Relaxed structures from a DFT study of gaseous BHFCl; name: chlorofluoroborane

They can include metastable forms and fragments. An ion may have rearranged or come apart. Learned potentials proposed many of the starting structures.

The neutral form of BHFCl (1 B, 1 Cl, 1 F and 1 H atoms, singlet), relaxed in ωB97X-D3(BJ):
4
pbc="F F F"
B 0.103 0.067 -0.042
H 0.331 0.814 -0.939
F 1.047 -0.24 0.825
Cl -1.481 -0.641 0.155

The cation of BHFCl (1 B, 1 Cl, 1 F and 1 H atoms, charge +1, doublet), relaxed in ωB97X-D3(BJ):
4
pbc="F F F"
B -0.199 -0.06 -0.042
H 0.103 0.525 1.065
F -1.329 -0.47 -0.424
Cl 1.425 0.005 -0.6

The anion of BHFCl (1 B, 1 Cl, 1 F and 1 H atoms, charge -1, doublet), relaxed in ωB97X-D3(BJ):
4
pbc="F F F"
B 0.188 -0.103 -0.299
H 0.174 1.03 -0.74
F 1.171 -0.345 0.665
Cl -1.534 -0.582 0.375
